Relaxed structures: Fm-3m Co2FeAl(110) on Fd-3m La2Hf2O7(110)

4 cells of Co2FeAl(110) on 1 of La2Hf2O7(110), with [1-10] along [1-10]; the film is strained by −4.9% and −4.9% in the plane and +5.4% along its normal. The learned potential PET-MAD placed the film on the substrate, for up to three pairs of terminations. DFT then relaxed up to 6 Å on each side of the interface, with the rest of the substrate held and the rest of the film rigid, and the same atoms of each slab alone.

The strained slab of Fm-3m Co2FeAl(110) alone (24 Al, 48 Co and 24 Fe atoms), relaxed in r2SCAN+rVV10:
96
Lattice="7.5917 0 0 0 10.7363 0 0 0 24" pbc="T T F"
Al 1.899 0.232 6.745
Al 5.695 0.232 6.745
Al 1.899 5.6 6.745
Al 5.695 5.6 6.745
Fe 1.899 2.916 6.941
Fe 5.695 2.916 6.941
Fe 1.899 8.284 6.941
Fe 5.695 8.284 6.941
Co 0.001 1.577 6.96
Co 3.797 1.577 6.96
Co 0.001 4.255 6.96
Co 3.797 4.255 6.96
Co 0.001 6.945 6.96
Co 3.797 6.945 6.96
Co 0.001 9.623 6.96
Co 3.797 9.623 6.96
Co 1.899 1.562 8.933
Co 5.695 1.562 8.933
Co 1.899 4.271 8.933
Co 5.695 4.271 8.933
Co 1.899 6.93 8.933
Co 5.695 6.93 8.933
Co 1.899 9.639 8.933
Co 5.695 9.639 8.933
Fe 0.001 0.232 8.951
Fe 3.797 0.232 8.951
Al 0.001 2.916 8.991
Al 3.797 2.916 8.991
Fe 0.001 5.6 8.951
Fe 3.797 5.6 8.951
Al 0.001 8.284 8.991
Al 3.797 8.284 8.991
Al 1.899 0.232 11.001
Al 5.695 0.232 11.001
Co 0.001 1.574 11.01
Co 3.797 1.574 11.01
Fe 1.899 2.916 10.999
Fe 5.695 2.916 10.999
Co 0.001 4.258 11.01
Co 3.797 4.258 11.01
Al 1.899 5.6 11.001
Al 5.695 5.6 11.001
Co 0.001 6.942 11.01
Co 3.797 6.942 11.01
Fe 1.899 8.284 10.999
Fe 5.695 8.284 10.999
Co 0.001 9.626 11.01
Co 3.797 9.626 11.01
Fe 0.001 0.232 13.051
Fe 3.797 0.232 13.051
Co 1.899 1.574 13.051
Co 5.695 1.574 13.051
Al 0.001 2.916 13.051
Al 3.797 2.916 13.051
Co 1.899 4.258 13.051
Co 5.695 4.258 13.051
Fe 0.001 5.6 13.051
Fe 3.797 5.6 13.051
Co 1.899 6.942 13.051
Co 5.695 6.942 13.051
Al 0.001 8.284 13.051
Al 3.797 8.284 13.051
Co 1.899 9.626 13.051
Co 5.695 9.626 13.051
Al 1.899 0.232 15.154
Al 5.695 0.232 15.154
Co 0.001 1.574 15.154
Co 3.797 1.574 15.154
Fe 1.899 2.916 15.154
Fe 5.695 2.916 15.154
Co 0.001 4.258 15.154
Co 3.797 4.258 15.154
Al 1.899 5.6 15.154
Al 5.695 5.6 15.154
Co 0.001 6.942 15.154
Co 3.797 6.942 15.154
Fe 1.899 8.284 15.154
Fe 5.695 8.284 15.154
Co 0.001 9.626 15.154
Co 3.797 9.626 15.154
Fe 0.001 0.232 17.256
Fe 3.797 0.232 17.256
Co 1.899 1.574 17.256
Co 5.695 1.574 17.256
Al 0.001 2.916 17.256
Al 3.797 2.916 17.256
Co 1.899 4.258 17.256
Co 5.695 4.258 17.256
Fe 0.001 5.6 17.256
Fe 3.797 5.6 17.256
Co 1.899 6.942 17.256
Co 5.695 6.942 17.256
Al 0.001 8.284 17.256
Al 3.797 8.284 17.256
Co 1.899 9.626 17.256
Co 5.695 9.626 17.256
